Relaxed structures from a DFT study of these cases:
- tetrakis(dimethylamido)zirconium adsorbed on a full inhibitor layer of aniline (bound by aniline → C6H6N* + ½ H2; 4.5 per nm²) on bare TiN(100)
- the reaction Zr(NMe2)4 → C8H23N4Zr* + H* (by C-H scission, on the surface's metal atoms; Zr(NMe2)4 = tetrakis(dimethylamido)zirconium) at a full inhibitor layer of aniline (bound by aniline → C6H6N* + ½ H2; 4.5 per nm²) on bare TiN(100)
- the reaction [C6H6N]* + Zr(NMe2)4 → NMe2* + [C6H6N]Zr(NMe2)3 (Zr(NMe2)4 = tetrakis(dimethylamido)zirconium) at a full inhibitor layer of aniline (bound by aniline → C6H6N* + ½ H2; 4.5 per nm²) on bare TiN(100)
- tetrakis(dimethylamido)zirconium adsorbed on a full inhibitor layer of aniline (bound by aniline → C6H6N* + ½ H2; 4.5 per nm²), less one molecule per cell, on bare TiN(100)
- the reaction [C6H6N]* + Zr(NMe2)4 → NMe2* + [C6H6N]Zr(NMe2)3* (Zr(NMe2)4 = tetrakis(dimethylamido)zirconium) at a full inhibitor layer of aniline (bound by aniline → C6H6N* + ½ H2; 4.5 per nm²), less one molecule per cell, on bare TiN(100)

They can include metastable forms and reference structures, such as a clean host or a free molecule. Learned potentials proposed many of the starting structures, and made any amorphous part.

A slab (C42H42N87Ti80), relaxed in r2SCAN+rVV10 with the first 80 atoms held:
251
Lattice="13.3585 0 0 0 13.3585 0 0 0 27.5" pbc="T T F"
N 0 0 6
N 6.679 0 6
Ti 4.676 0.668 6
Ti 11.355 0.668 6
N 2.672 1.336 6
N 9.351 1.336 6
Ti 0.668 2.004 6
Ti 7.347 2.004 6
N 5.343 2.672 6
N 12.023 2.672 6
Ti 3.34 3.34 6
Ti 10.019 3.34 6
N 1.336 4.008 6
N 8.015 4.008 6
Ti 6.011 4.676 6
Ti 12.691 4.676 6
N 4.008 5.343 6
N 10.687 5.343 6
Ti 2.004 6.011 6
Ti 8.683 6.011 6
N 0 6.679 6
N 6.679 6.679 6
Ti 4.676 7.347 6
Ti 11.355 7.347 6
N 2.672 8.015 6
N 9.351 8.015 6
Ti 0.668 8.683 6
Ti 7.347 8.683 6
N 5.343 9.351 6
N 12.023 9.351 6
Ti 3.34 10.019 6
Ti 10.019 10.019 6
N 1.336 10.687 6
N 8.015 10.687 6
Ti 6.011 11.355 6
Ti 12.691 11.355 6
N 4.008 12.023 6
N 10.687 12.023 6
Ti 2.004 12.691 6
Ti 8.683 12.691 6
Ti 0 0 8.112
Ti 6.679 0 8.112
N 4.676 0.668 8.112
N 11.355 0.668 8.112
Ti 2.672 1.336 8.112
Ti 9.351 1.336 8.112
N 0.668 2.004 8.112
N 7.347 2.004 8.112
Ti 5.343 2.672 8.112
Ti 12.023 2.672 8.112
N 3.34 3.34 8.112
N 10.019 3.34 8.112
Ti 1.336 4.008 8.112
Ti 8.015 4.008 8.112
N 6.011 4.676 8.112
N 12.691 4.676 8.112
Ti 4.008 5.343 8.112
Ti 10.687 5.343 8.112
N 2.004 6.011 8.112
N 8.683 6.011 8.112
Ti 0 6.679 8.112
Ti 6.679 6.679 8.112
N 4.676 7.347 8.112
N 11.355 7.347 8.112
Ti 2.672 8.015 8.112
Ti 9.351 8.015 8.112
N 0.668 8.683 8.112
N 7.347 8.683 8.112
Ti 5.343 9.351 8.112
Ti 12.023 9.351 8.112
N 3.34 10.019 8.112
N 10.019 10.019 8.112
Ti 1.336 10.687 8.112
Ti 8.015 10.687 8.112
N 6.011 11.355 8.112
N 12.691 11.355 8.112
Ti 4.008 12.023 8.112
Ti 10.687 12.023 8.112
N 2.004 12.691 8.112
N 8.683 12.691 8.112
N 13.352 0.011 10.239
Ti 4.687 0.652 10.212
Ti 11.345 0.679 10.233
N 2.671 1.335 10.242
N 9.349 1.329 10.246
Ti 0.668 2.039 10.233
Ti 7.356 1.984 10.242
N 5.341 2.675 10.242
Ti 3.309 3.35 10.217
Ti 9.994 3.35 10.218
Ti 6.056 4.679 10.225
Ti 12.726 4.687 10.246
N 4.009 5.342 10.242
N 10.687 5.348 10.249
Ti 1.96 6.007 10.225
Ti 8.637 6.012 10.232
Ti 4.723 7.326 10.226
Ti 11.387 7.337 10.224
N 2.687 8.01 10.241
N 9.359 8.006 10.239
Ti 0.671 8.679 10.218
Ti 7.353 8.679 10.229
N 5.339 9.356 10.24
N 12.014 9.353 10.233
Ti 3.305 10.038 10.231
Ti 9.983 10.03 10.215
Ti 12.733 11.337 10.226
Ti 6.055 11.364 10.228
N 4.01 12.019 10.238
N 10.689 12.023 10.244
Ti 1.989 12.684 10.221
Ti 8.646 12.685 10.223
N 6.673 0.001 10.262
N 12.015 2.685 10.251
N 1.336 4.012 10.258
N 8.014 3.998 10.275
N -0.001 6.685 10.271
N 6.682 6.678 10.26
N 1.338 10.686 10.254
N 8.017 10.682 10.254
Ti 5.345 2.658 12.217
N 10.018 3.354 12.245
Ti 4.011 5.327 12.225
Ti 10.7 5.365 12.23
Ti 2.685 8.03 12.221
Ti 9.33 8.019 12.234
Ti 5.368 9.346 12.221
Ti 12.023 9.347 12.219
Ti 3.97 12.024 12.227
Ti 10.7 12.032 12.23
Ti 13.348 13.356 12.23
N 4.633 0.671 12.3
N 11.349 0.668 12.343
Ti 9.346 1.301 12.278
Ti 2.671 1.361 12.256
N 0.649 2.01 12.333
N 7.321 1.971 12.332
Ti 12.005 2.661 12.287
N 3.364 3.327 12.315
N 2.027 6.025 12.318
N 4.679 7.349 12.33
N 11.341 7.354 12.344
N 0.675 8.693 12.277
N 7.353 8.688 12.312
N 10.042 10.014 12.319
N 6.008 11.35 12.33
N 1.998 12.711 12.334
N 8.686 12.686 12.334
N 6.007 4.642 12.36
N 12.683 4.708 12.395
N 8.688 6.015 12.376
N 3.354 10.018 12.371
N 12.69 11.359 12.363
Ti 1.347 4.019 12.499
Ti 8.062 4.001 12.506
Ti 1.319 10.686 12.535
Ti 8.067 10.68 12.531
Ti 6.623 13.323 12.51
Ti 0.009 6.712 12.578
Ti 6.649 6.659 12.563
H 1.664 1.396 14.26
H 9.881 8.531 14.33
H 3.894 6.622 14.435
H 5.146 11.03 14.446
N 6.351 0.057 14.504
N 8.423 3.547 14.502
N 1.622 4.062 14.466
N 6.602 6.71 14.524
N 0.188 7.212 14.52
N 1.436 10.641 14.521
N 8.175 10.641 14.497
H 0.563 8.159 14.562
H 12.106 10.521 14.648
H 6.56 1.005 14.804
C 9.453 2.685 14.833
H 10.903 4.252 14.783
H 2.413 10.62 14.806
H 7.545 3.207 14.892
C 10.782 3.179 14.876
H 1.559 4.997 14.861
H 7.555 6.704 14.885
H 7.683 11.445 14.88
H 8.331 0.849 15.102
C 9.311 1.304 15.087
C 2.185 1.791 15.13
C 11.871 2.369 15.17
H 12.862 2.806 15.244
H 12.651 4.853 15.162
C 9.446 8.715 15.311
C 10.409 0.494 15.416
C 2.111 3.179 15.391
C 4.321 6.864 15.402
C 5.232 11.457 15.438
C 11.691 1.007 15.457
C 8.613 9.834 15.517
C 5.72 6.915 15.561
C 12.599 10.749 15.588
C 0.642 10.851 15.632
C 5.854 12.714 15.582
H 10.231 12.807 15.647
H 12.535 0.382 15.729
C 13.218 6.796 15.794
H 2.685 13.2 15.853
C 12.717 5.508 16.017
C 2.66 0.899 16.085
H 10.557 7.098 16.169
H 2.393 7.074 16.3
C 9.895 7.933 16.367
H 4.375 9.742 16.391
C 3.463 7.114 16.463
C 4.815 10.723 16.538
C 2.531 3.616 16.664
H 10.762 10.763 16.678
C 11.835 10.893 16.736
H 0.42 8.635 16.779
H 2.476 4.674 16.898
C 6.201 7.191 16.857
C 0.026 7.635 16.914
C 8.266 10.125 16.855
C 1.228 11.124 16.885
C 6 13.206 16.895
H 6.461 0.819 17.044
H 7.273 7.228 17.014
H 2.308 11.194 16.954
H 7.634 10.984 17.051
C 3.059 1.353 17.333
C 12.372 5.076 17.289
H 11.987 4.071 17.425
C 2.986 2.718 17.61
C 3.958 7.405 17.729
C 9.538 8.241 17.675
C 4.977 11.223 17.827
C 5.34 7.429 17.913
C 8.725 9.348 17.904
C 12.428 11.174 17.961
C 0.455 11.289 18.022
C 5.573 12.471 17.989
H 3.41 0.655 18.079
C 13.041 7.198 18.182
C 12.526 5.92 18.384
H 3.278 7.6 18.55
H 9.905 7.635 18.493
H 3.287 3.087 18.584
H 4.658 10.642 18.683
H 5.756 7.647 18.89
H 8.438 9.612 18.916
H 11.821 11.285 18.85
H 13.17 7.874 19.021
H 0.945 11.504 18.966
H 5.707 12.883 18.984
H 12.259 5.583 19.378

A slab (C50H66N91Ti80Zr), relaxed in r2SCAN+rVV10 with the first 80 atoms held:
288
Lattice="13.3585 0 0 0 13.3585 0 0 0 32.5" pbc="T T F"
N 0 0 6
N 6.679 0 6
Ti 4.676 0.668 6
Ti 11.355 0.668 6
N 2.672 1.336 6
N 9.351 1.336 6
Ti 0.668 2.004 6
Ti 7.347 2.004 6
N 5.343 2.672 6
N 12.023 2.672 6
Ti 3.34 3.34 6
Ti 10.019 3.34 6
N 1.336 4.008 6
N 8.015 4.008 6
Ti 6.011 4.676 6
Ti 12.691 4.676 6
N 4.008 5.343 6
N 10.687 5.343 6
Ti 2.004 6.011 6
Ti 8.683 6.011 6
N 0 6.679 6
N 6.679 6.679 6
Ti 4.676 7.347 6
Ti 11.355 7.347 6
N 2.672 8.015 6
N 9.351 8.015 6
Ti 0.668 8.683 6
Ti 7.347 8.683 6
N 5.343 9.351 6
N 12.023 9.351 6
Ti 3.34 10.019 6
Ti 10.019 10.019 6
N 1.336 10.687 6
N 8.015 10.687 6
Ti 6.011 11.355 6
Ti 12.691 11.355 6
N 4.008 12.023 6
N 10.687 12.023 6
Ti 2.004 12.691 6
Ti 8.683 12.691 6
Ti 0 0 8.112
Ti 6.679 0 8.112
N 4.676 0.668 8.112
N 11.355 0.668 8.112
Ti 2.672 1.336 8.112
Ti 9.351 1.336 8.112
N 0.668 2.004 8.112
N 7.347 2.004 8.112
Ti 5.343 2.672 8.112
Ti 12.023 2.672 8.112
N 3.34 3.34 8.112
N 10.019 3.34 8.112
Ti 1.336 4.008 8.112
Ti 8.015 4.008 8.112
N 6.011 4.676 8.112
N 12.691 4.676 8.112
Ti 4.008 5.343 8.112
Ti 10.687 5.343 8.112
N 2.004 6.011 8.112
N 8.683 6.011 8.112
Ti 0 6.679 8.112
Ti 6.679 6.679 8.112
N 4.676 7.347 8.112
N 11.355 7.347 8.112
Ti 2.672 8.015 8.112
Ti 9.351 8.015 8.112
N 0.668 8.683 8.112
N 7.347 8.683 8.112
Ti 5.343 9.351 8.112
Ti 12.023 9.351 8.112
N 3.34 10.019 8.112
N 10.019 10.019 8.112
Ti 1.336 10.687 8.112
Ti 8.015 10.687 8.112
N 6.011 11.355 8.112
N 12.691 11.355 8.112
Ti 4.008 12.023 8.112
Ti 10.687 12.023 8.112
N 2.004 12.691 8.112
N 8.683 12.691 8.112
N -0.001 0.013 10.24
Ti 4.704 0.689 10.212
Ti 11.343 0.673 10.229
N 2.672 1.334 10.239
Ti 0.671 2.049 10.237
Ti 7.339 1.98 10.247
N 5.343 2.674 10.249
N 12.02 2.681 10.249
Ti 3.336 3.347 10.221
Ti 10.017 3.332 10.246
Ti 6.019 4.656 10.23
Ti 12.72 4.691 10.235
N 4.002 5.345 10.241
Ti 1.958 5.989 10.234
Ti 8.637 6.026 10.232
Ti 4.722 7.325 10.229
Ti 11.387 7.332 10.22
N 2.684 8.002 10.241
N 9.361 8.01 10.236
Ti 0.673 8.68 10.218
Ti 7.352 8.682 10.222
N 5.338 9.356 10.234
N 12.016 9.352 10.236
Ti 3.303 10.031 10.224
Ti 9.985 10.031 10.212
N 8.021 10.686 10.248
Ti 12.736 11.339 10.23
Ti 6.058 11.362 10.221
N 4.015 12.025 10.236
N 10.692 12.023 10.239
Ti 1.993 12.679 10.215
Ti 8.656 12.695 10.23
N 9.345 1.334 10.261
N 1.336 4.01 10.261
N 8.018 3.999 10.256
N 10.682 5.343 10.257
N 0.001 6.683 10.271
N 6.679 6.674 10.259
N 1.339 10.684 10.251
N 6.676 13.357 10.26
Ti 2.672 1.359 12.236
Ti 4.009 5.324 12.232
Ti 10.685 5.347 12.243
Ti 2.683 8.027 12.218
Ti 9.34 8.009 12.225
Ti 5.363 9.35 12.215
Ti 12.026 9.35 12.221
Ti 3.97 12.01 12.215
Ti 10.702 12.036 12.222
Ti 0.007 13.355 12.23
N 4.65 0.665 12.265
N 11.369 0.667 12.331
Ti 9.354 1.33 12.321
Ti 12.011 2.667 12.257
N 3.333 3.345 12.272
Ti 8.022 4.015 12.26
N 6.009 4.661 12.329
N 2.021 6.012 12.343
N 11.333 7.35 12.338
N 0.675 8.69 12.273
N 7.356 8.692 12.3
N 10.045 10.013 12.322
N 6.007 11.336 12.306
N 2.01 12.711 12.335
N 8.689 12.687 12.316
N 0.665 2.011 12.374
N 7.347 1.993 12.366
N 10.02 3.343 12.385
N 12.671 4.7 12.368
N 8.686 6.012 12.383
N 4.676 7.347 12.351
N 3.354 10.013 12.359
N 12.695 11.357 12.367
Ti 5.364 2.652 12.482
Ti 13.347 6.7 12.549
Ti 1.327 10.684 12.534
Ti 8.078 10.67 12.516
Ti 6.627 13.294 12.482
Ti 1.324 4.004 12.585
Ti 6.652 6.686 12.551
H 2.985 2.108 14.398
N 5.021 2.64 14.436
N 6.714 6.818 14.526
N 0.14 7.194 14.492
H 0.601 8.103 14.507
H 9.921 8.657 14.496
N 1.49 10.626 14.517
H 5.482 10.698 14.454
N 8.184 10.728 14.471
N 6.289 13.253 14.473
N 1.375 4.13 14.558
H 4.022 6.803 14.613
H 8.222 0.555 14.749
H 4.115 0.746 14.662
H 6.281 0.885 14.729
H 4.011 4.491 14.674
H 12.175 10.857 14.682
H 0.835 1.545 14.796
H 1.487 5.119 14.779
H 7.688 6.852 14.821
H 2.47 10.533 14.777
H 7.674 11.558 14.768
H 10.33 12.715 14.806
C 3.937 1.796 14.875
H 5.784 4.551 14.9
C 9.123 1.108 14.982
C 10.325 0.415 15.07
C 4.897 3.944 15.061
H 7.02 2.658 15.335
H 12.136 5.035 15.303
C 5.336 11.197 15.401
C 9.016 2.419 15.516
C 9.584 8.999 15.473
C 5.724 12.547 15.517
C 11.472 1.013 15.571
C 4.506 7.005 15.561
C 5.912 7.069 15.618
C 8.69 10.083 15.569
C 0.744 10.896 15.647
C 12.7 10.985 15.623
H 12.383 0.442 15.674
C 1.113 2.017 15.732
C 1.392 3.393 15.725
N 7.835 3.062 15.802
C 13.19 6.845 15.787
H 3.743 1.898 15.948
C 10.208 3.043 15.935
C 11.405 2.343 15.976
H 4.716 3.851 16.137
C 12.461 5.687 16.108
H 10.16 4.085 16.242
H 12.297 2.826 16.351
H 4.634 9.433 16.364
H 10.875 7.638 16.496
C 4.889 10.475 16.494
H 2.654 7.102 16.621
C 10.154 8.437 16.605
H 0.788 8.585 16.623
C 3.733 7.164 16.701
H 10.899 11.257 16.736
C 11.98 11.208 16.786
C 5.538 13.151 16.781
H 0.987 0.205 16.857
H 5.769 0.848 16.905
C 1.191 1.268 16.892
C 6.486 7.374 16.869
H 7.562 7.49 16.931
C 0.258 7.669 16.85
C 8.346 10.519 16.867
C 1.379 11.044 16.897
H 2.46 10.989 16.941
C 1.719 3.988 16.957
H 1.919 5.053 16.992
H 7.629 11.325 16.972
C 12.222 5.359 17.435
H 8.032 0.203 17.468
H 9.323 6.059 17.578
H 11.681 4.453 17.682
C 4.775 11.071 17.743
H 9.688 13.067 17.84
H 5.875 4.78 17.943
C 4.32 7.421 17.936
C 9.837 8.914 17.872
C 5.079 12.422 17.866
Zr 8.017 3.057 17.992
C 5.706 7.543 18
C 8.91 9.943 17.992
C 12.62 11.348 18.012
C 1.522 1.87 18.103
C 1.772 3.24 18.123
C 0.65 11.258 18.054
C 0.006 7.333 18.168
C 8.785 0.169 18.263
H 4.377 3.93 18.311
C 12.675 6.165 18.474
H 4.436 10.494 18.595
C 5.401 4.103 18.666
C 9.157 5.985 18.654
H 10.317 8.494 18.745
N 9.045 1.49 18.788
N 6.148 2.864 18.797
H 3.706 7.54 18.821
H 4.963 12.917 18.821
H 8.411 6.745 18.93
H 6.19 7.778 18.942
H 12.042 11.512 18.914
H 1.572 1.282 19.011
N 8.729 4.665 19.021
H 0.351 7.995 18.955
H 8.632 10.317 18.972
H 1.178 11.364 18.997
H 8.395 12.85 19.039
H 2.011 3.737 19.057
H 10.099 6.257 19.146
H 11.062 1.108 19.261
H 12.491 5.881 19.503
H 4.563 1.699 19.563
H 5.338 4.646 19.622
C 10.142 1.486 19.732
C 5.591 2.003 19.81
H 6.202 1.106 19.922
H 10.342 2.495 20.096
C 8.49 4.562 20.449
H 9.927 0.842 20.598
H 8.118 3.567 20.718
H 5.549 2.51 20.788
H 7.75 5.3 20.792
H 9.415 4.731 21.02
